Relaxed surfaces of La4Ir6O19 (I23)

Miller indices refer to the conventional cell with roughly a = 9.1 Å. A slab's termination, or an adsorbate's site, needn't be the most stable one. Unless it was free, the lattice is the bulk crystal's, which may come from another functional.

A (110) slab (24 Ir, 16 La and 76 O atoms, net moment 6 μB), relaxed in r2SCAN with the first 40 atoms held:
116
Lattice="7.8493 0 0 -2.606 14.797 0 0 0 28.461" pbc="T T F"
Ir 0.797 4.464 11.974
Ir -0.754 6.659 11.974
Ir 3.419 11.862 11.974
Ir 1.868 14.057 11.974
O 5.102 3.369 12.739
O -0.126 10.768 12.739
Ir 3.414 2.413 12.926
O 2.49 4.147 12.895
Ir 6.036 9.811 12.926
O 5.111 11.546 12.895
O 1.752 1.238 13.058
O 0.906 6.186 13.055
O 4.373 8.636 13.058
O 3.527 13.585 13.055
O 4.515 0.802 13.172
La 7.044 1.185 13.155
O 5.777 5.912 13.215
O -0.713 8.2 13.172
La 1.816 8.584 13.155
O 0.55 13.311 13.215
O -0.127 3.626 13.484
O 2.495 11.025 13.484
Ir 6.032 4.262 14.23
Ir 0.804 11.661 14.23
O 3.154 2.464 14.857
O 5.776 9.863 14.857
O 0.023 0.016 15.179
La 2.503 0.014 15.177
O 6.14 2.469 15.179
O 4.378 4.963 15.179
La 1.818 5.077 15.182
O 2.645 7.415 15.179
La 5.125 7.413 15.177
O 0.912 9.867 15.179
O -0.85 12.361 15.179
La 4.44 12.475 15.182
O -0.708 5.282 15.502
O 1.914 12.68 15.502
Ir 4.486 3.169 16.128
Ir -0.742 10.568 16.128
O -0.146 2.25 7.102
Ir 0.596 0.873 7.948
O -2.214 13.839 7.97
O 0.228 6.415 8.442
O 2.987 14.181 8.353
O 3.22 6.206 8.658
O 1.65 8.689 8.756
La -0.215 4.149 8.878
O 1.999 1.407 9
La -0.742 8.741 9.023
La 2.377 10.8 9.022
La 4.57 1.428 9.126
O 5.419 3.547 9.134
O 4.508 9.044 9.106
O 0.099 10.963 9.099
Ir 4.443 14.218 9.522
Ir 1.808 6.879 9.554
O 4.381 12.404 10.343
O 1.792 5.024 10.366
O 5.646 7.134 10.735
O 0.498 14.542 10.697
La 4.312 4.939 10.809
O 0.456 7.682 10.808
O 5.776 0.304 10.859
O 3.448 2.527 10.913
Ir 4.468 8.696 10.94
O -1.716 9.885 10.923
La -0.777 12.22 10.859
O 1.747 12.317 10.922
Ir 1.841 1.266 11.001
O 0.492 2.748 11.015
O 6.938 4.944 10.969
O -2.079 14.61 10.969
O 3.049 7.344 11.089
O 3.074 10.079 11.155
O 4.493 1.363 16.948
O -0.682 8.79 16.956
La 7.031 1.279 17.118
O 0.444 3.473 17.12
O 3.188 11.001 17.063
O 3.038 4.002 17.188
O 0.845 6.301 17.23
O 5.719 11.458 17.216
O 1.756 1.203 17.294
La 1.887 8.673 17.284
Ir -0.742 5.019 17.422
O 4.515 8.776 17.444
Ir 1.971 12.482 17.427
O 3.547 13.728 17.351
O 5.761 6.467 17.476
O 0.52 13.829 17.518
O 5.649 3.728 17.634
O 0.545 11.097 17.574
Ir 1.848 2.931 18.401
Ir 3.376 0.769 18.488
Ir 6.12 8.111 18.517
Ir 4.441 10.499 18.503
O 2.67 6.946 18.893
Ir 0.967 6.109 19.139
La 4.334 5.194 19.152
La -0.691 12.291 19.158
O 0.014 7.777 19.3
O -1.747 9.951 19.329
O 5.018 0.436 19.439
O -0.787 5.051 19.395
O 3.093 9.854 19.442
O 1.911 12.443 19.39
O 0.432 2.08 19.488
O 3.422 2.476 19.458
O 1.97 4.52 19.545
Ir 3.531 13.681 19.452
O 4.741 12.147 19.555
O -0.478 14.709 19.837
O 5.19 7.361 19.878
Ir 0.311 0.352 20.191
O 4.248 14.271 21.16

A (100) slab (18 Ir, 12 La and 57 O atoms, net moment 1.4 μB), relaxed in r2SCAN:
87
Lattice="9.059 0 0 0 9.0759 0 0 0 29.8649" pbc="T T F"
O 3.027 0.041 7.773
O 6.032 9.035 7.773
Ir 4.53 0 8.824
O 4.288 1.888 9.028
O 4.771 7.188 9.028
La 1.645 1.37 9.324
O 4.53 4.538 9.263
La 7.414 7.706 9.324
O 0.072 3.198 9.662
O 8.987 5.878 9.662
O 6.518 2.995 10.289
O 2.541 6.08 10.289
O 0 0 10.437
O 5.931 0.028 10.435
Ir 7.74 4.524 10.379
Ir 1.319 4.552 10.379
O 3.128 9.047 10.435
Ir 4.59 3.07 10.49
Ir 4.469 6.006 10.49
O 2.572 2.992 10.828
O 6.487 6.084 10.828
O 4.53 4.538 11.848
Ir 4.53 0 11.888
La 7.501 1.489 11.995
La 1.558 7.586 11.995
O 4.855 1.934 12.099
O 4.204 7.142 12.099
O 7.48 4.178 12.311
O 1.579 4.898 12.311
O 2.924 0.304 13.004
O 6.135 8.772 13.004
O 0.306 2.596 13.307
O 8.754 6.48 13.307
La 3.069 3.093 13.509
Ir 0 4.538 13.464
La 5.99 5.983 13.509
O 0 0 13.568
O 7.124 1.614 14.614
O 1.935 7.462 14.614
Ir 3.073 0 14.932
Ir 5.986 0 14.932
O 4.53 1.386 14.932
Ir 0 1.473 14.932
O 1.384 4.538 14.932
O 4.53 4.538 14.932
O 7.675 4.538 14.932
Ir 0 7.603 14.932
O 4.53 7.69 14.932
O 1.935 1.614 15.251
O 7.124 7.462 15.251
O 0 0 16.297
La 5.99 3.093 16.356
Ir 0 4.538 16.401
La 3.069 5.983 16.356
O 8.754 2.596 16.558
O 0.306 6.48 16.558
O 6.135 0.304 16.861
O 2.924 8.772 16.861
O 1.579 4.178 17.554
O 7.48 4.898 17.554
O 4.204 1.934 17.766
O 4.855 7.142 17.766
La 1.558 1.489 17.87
La 7.501 7.586 17.87
Ir 4.53 0 17.977
O 4.53 4.538 18.017
O 6.487 2.992 19.037
O 2.572 6.084 19.037
O 0 0 19.428
O 3.128 0.028 19.43
Ir 4.469 3.07 19.375
Ir 4.59 6.006 19.375
O 5.931 9.047 19.43
Ir 1.319 4.524 19.486
Ir 7.74 4.552 19.486
O 2.541 2.995 19.576
O 6.518 6.08 19.576
O 8.987 3.198 20.203
O 0.072 5.878 20.203
La 7.414 1.37 20.54
La 1.645 7.706 20.54
O 4.53 4.538 20.602
O 4.771 1.888 20.837
O 4.288 7.188 20.837
Ir 4.53 0 21.041
O 6.032 0.041 22.092
O 3.027 9.035 22.092

A (211) slab (18 Ir, 12 La and 57 O atoms, net moment 10 μB), relaxed in r2SCAN with the first 33 atoms held:
87
Lattice="7.8493 0 0 -0.0195 12.8233 0 0 0 26.5334" pbc="T T F"
Ir 3.376 4.166 11.316
O 3.108 6.1 11.263
O 6.097 6.421 11.267
O 0.486 10.873 11.519
O 1.866 0.331 12.147
La 4.395 0.008 12.353
Ir 1.825 2.265 12.414
O 4.473 8.11 12.368
O 6.952 0.011 12.463
O 1.716 4.297 12.488
La 7.001 4.397 12.547
La 7 8.448 12.543
O 1.71 8.548 12.488
O 4.474 4.409 12.92
Ir 3.364 9.629 12.96
Ir 0.746 11.882 13.165
O 5.054 10.552 13.288
O 5.591 1.972 13.466
O 0.358 2.452 13.689
La 2.457 6.426 13.715
O 7.826 6.424 13.714
O 2.434 11.148 13.805
O 2.969 2.026 13.985
O 7.671 10.396 14.059
Ir 7.056 0.965 14.263
Ir 4.439 3.219 14.469
O 3.109 8.707 14.664
O 6.093 4.3 14.94
O 6.087 8.55 14.94
O 0.87 0.013 14.965
Ir 5.978 10.582 15.015
O 5.711 12.516 14.962
O 3.107 4.465 15.217
O 5.772 4.308 7.915
O 6.615 10.741 8.435
O 7.228 6.89 8.572
O 1.793 1.45 8.663
O 4.371 6.436 8.849
Ir 7.078 8.95 8.843
O 6.979 1.834 8.955
La 4.727 2.216 9.088
La 4.251 10.757 9.104
O 1.808 10.81 9.157
Ir 0.821 2.87 9.286
Ir 6.043 5.469 9.288
La 1.669 6.345 9.274
O 2.462 3.985 9.493
O 2.978 8.417 9.69
O 7.815 4.615 9.817
La 7.738 12.575 9.857
O 5.071 12.766 9.981
O 5.593 8.936 10.1
O 0.417 8.303 10.286
O 5.178 4.049 10.455
Ir 4.465 7.402 10.557
Ir 1.809 9.643 10.731
O 0.422 2.279 11.067
O 3.524 2.144 11.253
O 3.446 10.733 11.271
O 4.304 6.652 15.761
La 6.759 6.367 15.899
O 7.114 1.642 16.094
La 1.83 2.004 16.123
O 4.366 2.184 16.193
Ir 4.335 8.568 16.176
O 4.286 10.597 16.174
La 1.853 10.932 16.212
O 1.456 6.267 16.459
O 6.842 10.972 16.739
Ir 6.001 3.142 16.797
O 2.801 0.072 17.024
Ir 3.337 5.401 16.965
La 5.077 0.036 17.195
O 0.005 3.799 17.195
O 2.746 8.646 17.3
O 5.175 4.8 17.363
O 5.728 8.58 17.479
O 2.415 3.852 17.803
Ir 7.299 9.433 17.923
Ir 1.893 7.081 18.174
O 5.895 2.146 18.311
O 0.816 10.474 18.367
O 3.645 6.44 18.599
O 0.315 7.933 18.72
Ir 0.81 3.953 18.897
O 1.06 5.692 19.345
O 0.62 2.787 20.113

A (110) slab (12 Ir, 8 La and 38 O atoms, net moment 2 μB), relaxed in r2SCAN with the first 22 atoms held:
58
Lattice="7.8493 0 0 -2.6216 7.3985 0 0 0 28.1921" pbc="T T F"
Ir 5.993 1.311 11.768
O 2.447 6.975 11.8
O 7.681 0.355 11.956
Ir -0.797 4.464 12.72
Ir 0.754 6.659 12.72
O 2.969 3.684 13.485
O 3.108 0.961 13.641
Ir 4.435 2.413 13.672
O 6.097 1.238 13.805
O -0.906 6.186 13.801
O 5.585 3.988 13.918
La 4.379 6.244 13.901
O 0.347 3.471 13.962
O 1.852 6.068 14.23
Ir 1.817 4.262 14.977
O 4.473 2.15 15.603
La 2.457 0.018 15.928
O 7.826 0.016 15.926
La 7 2.355 15.923
O 1.71 2.469 15.926
O 3.472 4.963 15.926
O 0.486 4.967 16.248
O -0.848 2.606 8.226
O 1.236 0.652 8.795
Ir 7.242 0.981 8.923
O -0.769 5.496 9.328
O 4.365 6.428 9.273
La 5.237 3.827 9.679
La 1.665 5.954 9.692
O 5.494 1.242 9.776
O 2.76 3.973 9.857
Ir -1.803 6.808 10.357
O 2.497 0.056 11.153
La 1.879 2.588 11.517
O -0.79 2.948 11.482
O 5.661 5.286 11.577
O 4.361 2.495 11.652
O 0.887 4.907 11.695
Ir 3.39 3.179 16.893
O 5.127 3.891 17.588
O 1.711 6.635 17.815
O 3.042 1.511 17.961
La 4.274 6.351 17.978
O 5.908 1.34 18.121
Ir 0.729 4.995 18.175
O -0.968 6.07 18.156
O -0.135 3.215 18.258
O 2.486 4.117 18.391
Ir 4.399 0.607 19.245
Ir 5.899 3.091 19.174
O 0.344 0.336 19.684
La 1.645 2.338 19.783
O 4.316 2.353 20.086
O 0.54 4.999 20.123
Ir -1.068 6.262 20.08
O 5.741 4.702 20.234
O 2.929 6.989 20.154
O 2.841 0.282 20.411

A (321) slab (30 Ir, 20 La and 95 O atoms, net moment 8 μB), relaxed in r2SCAN with the first 55 atoms held:
145
Lattice="7.8493 0 0 -2.6411 19.5835 0 0 0 28.0591" pbc="T T F"
Ir -1.875 16.668 11.818
O 1.716 2.356 12.143
O 3.472 8.886 12.129
La 7.001 2.443 12.219
O -0.188 15.825 12.308
O 0.486 8.996 12.433
O 5.049 15.039 12.416
O 4.474 2.384 12.588
O 4.473 6.123 12.745
O 0.487 13.266 12.69
O 2.95 19.471 12.664
O 1.71 6.53 12.946
O 3.465 13.06 12.932
O 0.358 0.317 12.974
La -0.85 6.421 12.981
O 0.328 19.426 13.184
Ir 4.415 18.331 13.257
Ir 3.356 15.041 13.389
O 1.847 11.118 13.48
Ir 3.364 7.502 13.613
La 4.376 10.761 13.622
O -0.023 4.212 13.748
La 2.457 4.215 13.75
O -0.916 10.744 13.731
O 3.089 16.95 13.702
O -1.771 17.265 13.766
Ir 4.439 0.923 13.884
O 5.054 8.347 14.11
Ir 1.805 12.967 14.108
Ir 0.746 9.677 14.24
O 6.093 1.895 14.551
O 1.696 14.948 14.565
La -0.868 15.035 14.641
O 2.434 8.834 14.73
O -0.179 8.048 14.837
O 3.107 2.005 14.854
O 4.454 14.977 15.01
O 3.109 6.275 15.112
O 5.572 12.48 15.086
O 4.454 18.715 15.167
O 6.087 6.069 15.354
O 0.338 12.91 15.395
La -0.869 19.014 15.403
O 1.69 19.122 15.367
O 2.949 12.435 15.605
Ir -0.812 11.341 15.679
Ir 5.978 8.05 15.811
O 4.468 4.127 15.902
Ir 5.985 0.511 16.035
La 6.997 3.771 16.044
O 5.711 9.959 16.124
O 1.705 3.753 16.152
O 0.85 10.274 16.188
O -0.043 16.805 16.17
La 2.437 16.808 16.172
O 1.446 10.809 7.164
O 1.889 0.373 7.877
O 6.945 0.819 8.11
O 1.093 7.564 8.188
O 0.197 13.171 8.221
Ir 1.307 9.393 8.292
O 5.466 14.064 8.381
La 4.578 0.755 8.461
Ir 1.646 12.077 8.639
Ir 0.823 1.656 8.658
O -0.68 5.792 8.659
O 4.422 5.19 8.854
O 3.396 11.498 9.1
Ir -0.831 14.608 9.094
O 2.428 2.715 9.18
La 1.73 5.139 9.212
La 5.005 18.35 9.168
O 2.672 18.385 9.223
Ir 6.068 4.329 9.334
O -0.12 3.355 9.382
Ir -0.593 7.698 9.352
O -1.208 9.477 9.567
O 0.729 15.668 9.605
O 5.097 2.605 9.907
O -1.99 16.06 9.935
La 4.324 9.411 9.985
O 3.088 6.944 10.217
O 1.762 9.433 10.189
O 1.828 13.076 10.287
O 0.336 0.873 10.403
O 3.509 0.503 10.562
La 4.307 13.33 10.603
O 0.467 6.678 10.678
O 5.784 7.341 10.669
Ir 4.565 5.735 10.818
O -1.056 13.34 10.777
Ir 3.376 2.492 10.938
O -0.831 18.153 11.039
O 3.084 4.412 11.217
Ir 0.646 14.419 11.153
La 1.707 17.685 11.272
O 4.294 17.707 11.337
Ir 1.815 7.889 11.433
La -0.224 11.104 11.374
O 5.171 11.152 11.422
O 6.167 4.644 11.463
O 2.389 15.284 11.632
Ir 1.807 0.416 11.687
Ir 4.426 13.502 16.281
Ir 4.457 5.977 16.546
O -0.127 1.295 16.589
Ir 3.367 2.69 16.656
O 4.337 7.929 16.988
La 1.793 8.049 17.05
O -1.797 14.406 17.114
O 5.051 1.847 17.151
O 3.123 14.572 17.21
O 2.48 1.019 17.31
O 0.335 5.539 17.392
O -0.783 8.117 17.465
O 3.003 18.814 17.536
O -0.688 11.731 17.624
O 2.955 5.926 17.755
La 1.81 11.95 17.77
O 4.466 12.191 17.801
Ir 1.803 4.4 17.975
O 5.73 5.422 17.951
O -2.023 18.639 18.132
O 2.715 9.891 18.25
Ir 0.788 1.102 18.381
La -0.667 16.113 18.388
La 5.017 9.805 18.498
O 1.635 16.105 18.456
O 0.616 3.009 18.589
O 3.406 3.298 18.587
Ir 6.052 12.998 18.726
Ir 6.946 6.669 18.758
Ir 3.223 15.004 19.067
O 4.318 16.62 19.072
Ir 4.063 18.499 19.11
O 6.905 0.887 19.235
La 4.154 1.056 19.237
O -0.261 13.908 19.21
O 0.727 7.045 19.359
O 5.699 7.61 19.65
O 2.344 13.549 19.648
O 4.963 14.28 19.626
O 1.916 0.784 19.828
O 5.913 11.618 19.915
O 2.625 18.683 20.232

A (310) slab (24 Ir, 16 La and 76 O atoms, net moment 3.9 μB), relaxed in r2SCAN with the first 50 atoms held:
116
Lattice="9.059 0 0 -4.5295 14.3471 0 0 0 28.806" pbc="T T F"
O 6.48 0.087 12.26
O 4.722 4.37 12.314
O -0.192 9.161 12.289
La 5.962 9.679 12.393
O 4.53 14.344 12.436
Ir 4.53 0.169 12.493
La -1.433 4.848 12.541
O -1.95 14.31 12.631
Ir 0 11.066 12.758
Ir 1.344 1.448 12.919
Ir 7.715 1.448 12.919
Ir 4.53 6.177 13.079
O 2.579 2.933 13.206
Ir 4.53 2.727 13.344
La 3.097 12.396 13.297
O 0 2.9 13.401
La 1.433 7.564 13.444
O 4.337 8.082 13.549
O 0.192 12.873 13.523
O 6.48 2.81 13.578
O 1.495 10.493 13.879
O -1.495 10.854 13.999
O 4.53 10.543 14.33
O 4.53 0.965 14.372
O 0 5.754 14.351
O 3.003 5.754 14.351
O 6.056 5.754 14.351
O 7.565 0.654 14.703
O 1.495 1.015 14.823
O -2.579 8.699 15.124
O 4.337 3.426 15.153
O 4.722 12.982 15.178
La 1.433 3.944 15.257
O 0 8.609 15.3
Ir 4.53 8.781 15.358
La -1.433 13.46 15.405
O 2.579 8.575 15.495
Ir 4.53 5.331 15.623
Ir -1.344 10.06 15.783
Ir 1.344 10.06 15.783
Ir 0 0.442 15.943
O 2.579 11.545 16.071
La -1.433 6.661 16.161
Ir 4.53 11.339 16.208
La 5.962 1.829 16.309
O 0 11.512 16.266
O -0.192 2.347 16.413
O 4.722 7.138 16.388
O -2.579 11.422 16.442
O 6.024 4.758 16.743
O 0.015 3.823 8.664
O -0.045 7.294 8.866
O 1.464 12.284 8.913
O -1.514 12.392 8.932
O 0.06 0.819 9.012
O 0.196 10.126 9.436
O 2.021 5.615 9.513
O 4.577 5.665 9.652
Ir 0.001 2.403 9.824
Ir 0.107 5.577 9.78
La 2.875 10.559 9.903
Ir -0.035 11.988 9.939
O 7.228 5.479 10.013
Ir 5.96 6.971 10.105
Ir 3.242 7.05 10.105
O 4.567 8.529 10.221
O -1.926 8.492 10.394
Ir -0.028 8.489 10.414
O 1.955 8.512 10.652
La -2.913 13.382 10.667
O -0.28 13.735 10.74
La 2.969 3.825 10.813
O 1.508 1.718 10.932
O 0.439 4.08 11.004
O 7.653 2.212 11.094
O 0.052 6.769 11.37
O -1.464 11.478 11.402
O 1.438 11.505 11.409
O 4.488 11.459 11.406
O 4.461 1.934 11.54
O 2.945 6.268 11.86
O 6.049 6.857 12.039
O 2.969 5.286 16.888
O -0.022 4.751 17.113
O 7.541 0.018 17.248
O 4.506 9.601 17.213
O -3.068 14.323 17.249
O 4.506 0.091 17.307
O -1.467 9.415 17.645
O 0.555 7.243 17.732
O 2.027 3.028 17.908
O 1.304 9.718 17.874
La 1.629 12.584 17.928
La 3.101 7.724 18.09
O 4.217 12.02 18.05
Ir -0.018 3.099 18.25
O 7.086 2.86 18.34
Ir 3.321 4.422 18.642
O 7.193 5.886 18.616
Ir 5.872 4.338 18.661
Ir 4.48 13.905 18.68
La 2.774 0.988 18.863
Ir 0.145 5.634 18.863
Ir -0.119 8.719 18.907
La -3.098 10.631 18.987
O 0.327 1.408 19.229
O 4.473 2.994 19.302
O 2.03 5.661 19.256
O 4.617 5.8 19.352
O -2.983 13.324 19.641
O 4.821 8.662 19.704
O 3.027 13.521 19.733
O -0.033 4.043 19.992
O -0.037 7.202 20.097
O -1.492 9.312 20.18
La 6.322 7.264 20.357

A (411) slab (30 Ir, 20 La and 95 O atoms, net moment 4.4 μB), relaxed in r2SCAN with the first 57 atoms held:
145
Lattice="12.8233 0 0 -6.3878 13.5992 0 0 0 26.3157" pbc="T T F"
Ir -3.176 12.546 11.109
O 1.703 4.381 11.234
La 6.424 4.464 11.195
O 0.024 9.077 11.306
O -3.948 8.709 11.383
O 4.46 0.43 11.468
Ir 3.224 5.607 11.502
O 3.996 9.314 11.597
Ir 7.389 9.974 11.623
O -1.997 4.536 11.763
O 6.119 11.443 11.933
O 6.424 2.033 11.996
La 0.023 6.69 11.981
O -2.098 11.081 12.013
O 2.153 11.08 12.013
La 2.037 1.997 12.09
La 10.81 2.003 12.091
O 4.744 6.73 12.064
Ir 4.185 11.203 12.056
O 4.145 4.069 12.278
O 8.445 6.277 12.378
O 0.352 12.887 12.443
O 8.387 3.613 12.592
O 6.436 8.567 12.75
Ir 2.286 12.996 12.69
O -4.255 13.118 12.733
O 4.318 13.119 12.733
Ir 5.47 0.625 13.123
O 2.303 6.317 13.072
Ir 9.635 4.992 13.244
La 0.025 10.51 13.33
O 0.012 1.523 13.44
O -4.696 10.427 13.369
O 8.863 1.155 13.518
O -1.939 6.476 13.602
Ir -3.176 11.653 13.637
O 3.984 1.761 13.732
Ir 7.378 2.421 13.757
O 4.426 10.582 13.898
O 2.141 3.527 14.148
O 10.714 3.527 14.148
O 6.107 3.889 14.068
O 0.024 8.079 14.131
La 6.447 12.736 14.116
Ir 4.173 3.649 14.191
La 4.41 8.048 14.226
La 8.461 8.043 14.224
O -1.656 12.776 14.198
O -2.255 10.115 14.413
O 2.045 12.323 14.513
O 0.34 5.333 14.578
O 1.987 9.659 14.726
Ir 2.274 5.443 14.824
O 6.424 1.013 14.884
O 4.306 5.565 14.867
O 8.557 5.565 14.867
O -4.097 12.363 15.207
O 3.499 0.909 7.269
O 2.457 7.609 7.877
O 10.405 4.963 8.038
O 0.558 0.395 8.107
La 8.543 3.18 8.312
O 8.297 0.929 8.393
O 2.047 5.001 8.427
Ir 2.301 1.08 8.453
O 10.969 0.229 8.592
O -0.129 9.645 8.692
O 8.929 7.823 8.902
Ir -0.711 1.698 9.066
Ir 3.104 6.473 9.07
Ir 2.928 13.109 9.276
O 6.685 2.921 9.448
O 4.465 7.852 9.403
O 1.354 12.111 9.379
Ir 1.087 3.823 9.468
La 6.367 12.076 9.499
O 2.597 2.499 9.619
O -2.107 12.197 9.613
O 10.542 2.827 9.685
Ir -2.122 4.915 9.819
O -0.243 5.178 9.773
La -1.911 9.593 9.847
La 1.725 9.658 9.782
La 6.401 0.571 9.949
O 4.286 5.119 9.863
O 6.411 9.635 9.93
O 8.639 5.03 9.958
O 4.07 11.659 10.079
O 1.895 0.169 10.211
O 6.763 6.852 10.416
O -2.11 6.804 10.466
Ir 8.673 7.003 10.473
O -4.448 11.195 10.452
O 0.093 2.493 10.622
O 2.103 7.119 10.597
Ir 5.462 8.175 10.949
O 8.84 0.392 10.951
La 0.038 3.008 15.322
Ir -0.937 6.702 15.267
Ir 3.247 10.989 15.439
O 8.163 2.83 15.522
O 6.402 7.564 15.486
O 2.445 7.194 15.568
Ir 9.606 4.142 15.84
O -2.464 7.838 15.82
Ir 0.998 8.448 15.891
O 4.342 12.565 15.956
O 4.625 3.111 16.066
O -0.28 9.977 16.101
La 4.336 0.348 16.206
La 8.267 0.393 16.234
O 6.611 11.278 16.185
La 6.49 5.182 16.255
O 2.348 2.016 16.395
O -1.787 5.375 16.381
O 4.217 9.465 16.366
O -4.226 9.716 16.408
Ir -2.249 9.714 16.361
O 0.035 0.471 16.503
O 2.04 4.667 16.609
O 10.816 3.015 16.936
O -0.031 7.164 16.934
Ir -4.429 11.669 17.026
O -2.43 11.595 17.11
O -0.022 13.075 17.247
O 8.613 4.795 17.361
La 6.443 9.031 17.36
Ir 5.693 12.455 17.437
Ir 3.38 3.599 17.462
O 1.75 9.113 17.534
Ir 1.242 1.382 17.824
Ir 3.149 10.348 17.919
O -4.042 13.391 17.854
La -3.027 6.824 17.986
O 4.586 4.792 18.062
O 7.698 7.336 18.078
O 8.886 1.569 18.242
O -1.989 9.174 18.18
La -0.136 11.039 18.176
Ir 10.688 1.702 18.264
O 4.902 10.899 18.412
O -0.254 2.134 18.616
O 4.782 13.576 18.628
O 2.59 2.537 18.758
O 2.091 11.217 19.101

A (312) slab (30 Ir, 20 La and 95 O atoms, net moment 3.2 μB), relaxed in r2SCAN with the first 54 atoms held:
145
Lattice="7.8493 0 0 2.5827 19.5913 0 0 0 27.6494" pbc="T T F"
O 4.468 9.122 11.676
O 7.076 13.273 11.665
O 10.273 19.367 11.654
La 6.997 8.844 11.94
O 1.705 8.867 12.047
O 5.73 2.028 12.14
O 0.87 2.344 12.083
O 2.579 15.401 12.065
La 5.059 15.404 12.066
Ir 5.997 0.139 12.557
O 5.711 17.823 12.567
O 8.193 10.983 12.662
O 7.095 4.21 12.846
O 2.96 11.496 12.79
O 4.331 4.663 12.881
Ir 3.368 8.066 12.916
O 8.689 17.721 12.868
La 1.772 4.575 12.954
Ir 5.985 5.814 13.14
O 5.571 11.134 13.161
O 7.676 6.783 13.289
Ir 7.041 12.396 13.411
Ir 1.809 10.144 13.635
O 4.337 0.489 13.684
La 1.773 0.598 13.722
O 5.055 7.465 13.684
O 8.695 13.547 13.67
O 5.709 13.762 13.911
Ir 7.029 18.071 13.994
O 7.095 0.68 14.086
O 2.443 6.774 14.075
O 7.071 16.121 14.097
La 9.6 15.842 14.361
O 2.598 2.809 14.486
La 5.078 2.812 14.487
O 3.472 9.342 14.504
O 4.307 15.866 14.468
O 8.332 9.027 14.561
O 5.731 5.23 14.988
Ir 8.6 7.138 14.978
O 2.946 17.981 15.083
O 5.562 18.495 15.211
O 0.859 5.128 15.289
O 1.848 11.209 15.267
O 6.933 11.661 15.302
Ir 5.97 15.064 15.337
La 4.374 11.574 15.375
Ir 8.587 12.812 15.561
O 8.173 18.132 15.582
O 2.428 13.781 15.709
Ir 9.643 19.395 15.832
O 0.866 0.954 16.091
O 7.657 14.463 16.105
Ir 4.412 17.143 16.056
O 3.831 17.962 6.946
O 2.606 12.543 7.742
O 5.912 16.676 7.839
O 3.369 3.82 8.035
O 1.844 9.924 8.137
O 4.563 9.358 8.302
Ir 3.617 11 8.264
O 5.321 11.978 8.327
O 8.645 16.942 8.35
La 7.3 10.172 8.424
Ir 9.147 13.606 8.413
O 1.516 5.992 8.546
Ir 4.612 18.04 8.478
Ir 7.261 15.85 8.796
O 6.114 19.167 8.828
Ir 1.998 4.261 9.113
La 6.949 6.096 9.166
O 4.502 6.317 9.246
O 3.201 19.25 9.177
O 1.919 2.228 9.326
O 7.981 12.316 9.281
O 6.044 14.52 9.442
La 2.752 8.179 9.505
O 7.667 8.294 9.643
O 6.946 1.9 9.693
O 8.705 14.853 9.805
La 4.254 1.889 9.851
Ir 6.129 12.732 9.987
O 3.098 10.923 10.149
O 5.621 4.01 10.213
O 4.301 17.133 10.22
Ir 0.765 1.107 10.438
O 8.27 4.531 10.381
O 6.184 10.769 10.501
O 7.007 16.696 10.565
La 9.597 17.262 10.6
Ir 5.948 18.365 10.683
O 3.02 4.02 10.753
O 7.642 19.343 10.873
Ir 4.435 5.419 10.954
O 4.43 13.066 11.102
O 2.5 0.504 11.209
Ir 7.097 3.144 11.208
O 6.071 6.567 11.283
La 1.774 13.14 11.436
O 3.058 6.715 11.504
Ir 4.433 11.067 11.553
O 6.947 7.371 16.142
La 4.304 7.532 16.07
O 5.667 1.051 16.382
O 7.109 3.39 16.489
Ir 6.992 5.382 16.47
O 1.802 7.624 16.549
La 1.656 3.195 16.648
O 5.092 13.802 16.587
O 4.999 9.794 16.7
O 3.001 15.987 16.879
O 6.111 16.391 16.864
O 4.444 3.301 17.004
La 7.525 9.77 17.061
O 5.396 5.795 17.507
O 7.897 12.294 17.523
Ir 3.403 14.155 17.537
O 2.78 5.277 17.665
O 4.503 18.268 17.652
La 7.064 18.548 17.722
O 9.611 18.679 17.709
Ir 6.089 2.342 17.815
O 8.179 5.582 17.929
Ir 1.862 12.287 18.134
O 1.89 10.458 18.163
Ir 1.762 6.804 18.338
Ir 0.77 0.067 18.365
O 3.491 7.775 18.393
La 6.814 14.698 18.388
O 7.806 1.744 18.549
Ir 4.387 4.546 18.54
O 3.778 12.333 18.492
O 9.502 14.217 18.636
O 7.874 16.705 18.934
O 2.432 0.836 19.013
O 4.945 1.273 18.986
O 6.481 9.779 18.974
La 4.355 9.861 18.956
O 4.429 15.015 18.951
O 6.044 3.749 19.109
La 2.352 16.661 19.071
Ir 3.388 2.313 19.499
O 1.218 7.49 19.812
O 3.052 18.745 19.934
O 3.507 3.978 20.227
